Relaxed structures from a DFT study of these cases:
- bulk wurtzite AlN; stress-free
- bulk bcc Mo; stress-free
- a shorted capacitor of wurtzite AlN (0001) between Mo(111) electrodes; 8 cation planes thick, bcc Mo strained to fit the film, abrupt single-domain model

They can include metastable forms, forms that only their symmetry keeps from distorting, and reference structures, such as a clean host or a free molecule. Many lattices were held, and may come from another functional. Learned potentials proposed many of the starting structures, and made any amorphous part.

A periodic stack of film and electrode (72 Al, 36 Mo and 72 N atoms), relaxed in r2SCAN+rVV10 with its third lattice vector free:
180
Lattice="9.302 0 0 -4.651 8.0558 0 2.657 1.5172 28.2804" pbc="T T T"
Al 1.651 2.535 -0.002
Al 3.254 5.231 0.021
Al -4.517 7.866 0.023
Al -3.01 5.25 0.081
N 7.877 2.548 1.845
N 4.769 2.557 1.817
N -1.457 7.894 1.8
N 1.683 7.9 1.818
N 1.66 2.532 1.888
N 0.1 5.217 1.88
N 3.239 5.226 1.904
N 6.311 5.236 1.929
N 4.78 7.891 1.895
Al 4.768 0.746 2.367
Al 7.866 0.752 2.425
Al 6.32 3.42 2.448
Al 1.665 6.119 2.43
Al 1.676 0.743 2.46
Al 0.112 3.432 2.468
Al 3.223 3.426 2.45
Al -1.428 6.13 2.47
Al 4.763 6.12 2.512
N 4.765 0.745 4.297
N 7.869 0.748 4.331
N 3.22 3.428 4.348
N 6.319 3.427 4.344
N 1.666 6.117 4.336
N 1.672 0.743 4.352
N 0.116 3.431 4.359
N -1.432 6.123 4.358
N 4.768 6.118 4.385
Al 1.67 2.535 4.937
Al 4.769 2.527 4.924
Al 7.868 2.532 4.937
Al 0.12 5.224 4.937
Al 3.21 5.219 4.938
Al 6.322 5.217 4.943
Al -1.425 7.913 4.936
Al 1.663 7.91 4.912
Al 4.766 7.914 4.942
N 1.668 2.536 6.833
N 4.769 2.533 6.825
N 7.868 2.535 6.832
N 0.118 5.223 6.833
N 3.215 5.22 6.832
N 6.321 5.22 6.835
N -1.43 7.909 6.832
N 1.666 7.909 6.817
N 4.767 7.911 6.835
Al 1.668 0.747 7.421
Al 4.77 0.746 7.42
Al 7.866 0.746 7.419
Al 0.117 3.432 7.419
Al 3.218 3.431 7.417
Al 6.317 3.43 7.419
Al -1.433 6.117 7.42
Al 1.668 6.119 7.417
Al 4.767 6.117 7.413
N 1.665 0.747 9.317
N 4.769 0.747 9.315
N 7.868 0.747 9.316
N 0.116 3.432 9.316
N 3.218 3.434 9.313
N 6.317 3.434 9.315
N -1.436 6.117 9.316
N 1.669 6.118 9.314
N 4.767 6.118 9.309
Al 1.669 2.539 9.901
Al 4.768 2.539 9.9
Al 7.866 2.538 9.902
Al 0.117 5.224 9.9
Al 3.222 5.225 9.904
Al 6.312 5.225 9.905
Al -1.435 7.907 9.9
Al 1.669 7.906 9.901
Al 4.767 7.903 9.904
N 1.671 2.54 11.799
N 4.767 2.541 11.791
N 7.864 2.539 11.8
N 0.117 5.227 11.794
N 3.227 5.226 11.803
N 6.308 5.227 11.804
N -1.436 7.906 11.793
N 1.669 7.905 11.793
N 4.767 7.899 11.803
Al 1.664 0.745 12.38
Al 4.768 0.75 12.364
Al 7.87 0.744 12.381
Al 0.117 3.436 12.378
Al 3.223 3.438 12.389
Al 6.311 3.438 12.388
Al -1.439 6.115 12.381
Al 1.673 6.114 12.382
Al 4.767 6.118 12.427
N 0.118 8.806 14.244
N 0.118 3.437 14.265
N 3.229 3.441 14.289
N 6.306 3.439 14.287
N -1.443 6.111 14.274
N 1.68 6.111 14.275
N -2.988 8.799 14.273
N 3.22 8.799 14.273
N 4.768 6.121 14.362
Al 1.671 2.539 14.845
Al 7.865 2.54 14.838
Al -1.421 7.91 14.835
Al 1.656 7.907 14.84
Al 4.767 2.519 14.874
Al 0.119 5.231 14.855
Al 3.201 5.212 14.923
Al 6.336 5.211 14.917
Al 4.767 7.939 14.902
N 1.689 2.54 16.721
N 7.855 2.54 16.713
N 0.123 5.256 16.732
N -1.407 7.915 16.712
N 1.644 7.908 16.718
N 4.768 2.491 16.789
N 3.182 5.199 16.889
N 6.361 5.197 16.874
N 4.769 7.981 16.851
Al 6.372 7.061 17.336
Al 3.168 1.619 17.423
Al 6.375 1.621 17.402
Al 9.419 1.814 17.423
Al 1.551 4.267 17.446
Al 4.77 4.252 17.43
Al 7.999 4.262 17.435
Al 3.167 7.06 17.367
Al 0.112 7.009 17.47
Mo 6.485 5.282 19.306
Mo 4.799 8.079 19.292
Mo 3.088 5.263 19.378
Mo 0.187 9.049 19.548
Mo 9.544 3.616 20.008
Mo 7.239 7.647 20.102
Mo 2.429 7.655 20.119
Mo 4.836 3.556 20.236
Mo 2.382 2.299 20.743
Mo 7.309 2.308 20.713
Mo 0.186 6.199 20.71
Mo 4.843 6.244 21.049
Mo 7.23 4.935 21.787
Mo 0.19 8.985 21.797
Mo 4.86 9.013 21.755
Mo 2.459 4.91 21.886
Mo 9.49 3.606 22.585
Mo 7.219 7.643 22.641
Mo 2.499 7.586 22.699
Mo 4.8 3.603 22.753
Mo 7.193 2.257 23.305
Mo 2.509 2.219 23.497
Mo 0.168 6.317 23.464
Mo 4.898 6.33 23.651
Mo 4.92 8.929 24.341
Mo 7.169 5.004 24.359
Mo 0.15 8.95 24.441
Mo 2.626 4.989 24.798
Mo 9.413 3.593 25.077
Mo 2.438 7.784 25.245
Mo 5.021 3.445 25.319
Mo 7.299 7.672 25.403
Mo 7.31 2.261 25.808
Mo 2.549 2.543 25.91
Mo 0.275 6.23 25.873
Mo 4.546 6.06 26.029
N 4.253 2.308 27.594
N 2.821 4.963 27.595
N 1.2 7.561 27.595
N 7.436 7.625 27.634
N 10.592 2.282 27.692
N 5.805 4.98 27.674
N 9.012 5.014 27.662
N 4.326 7.553 27.728
N 7.421 2.265 27.774
Al 1.132 9.379 28.149
Al 1.249 4.093 28.209
Al 7.416 4.145 28.169
Al 4.391 9.375 28.17
Al 2.745 6.724 28.261
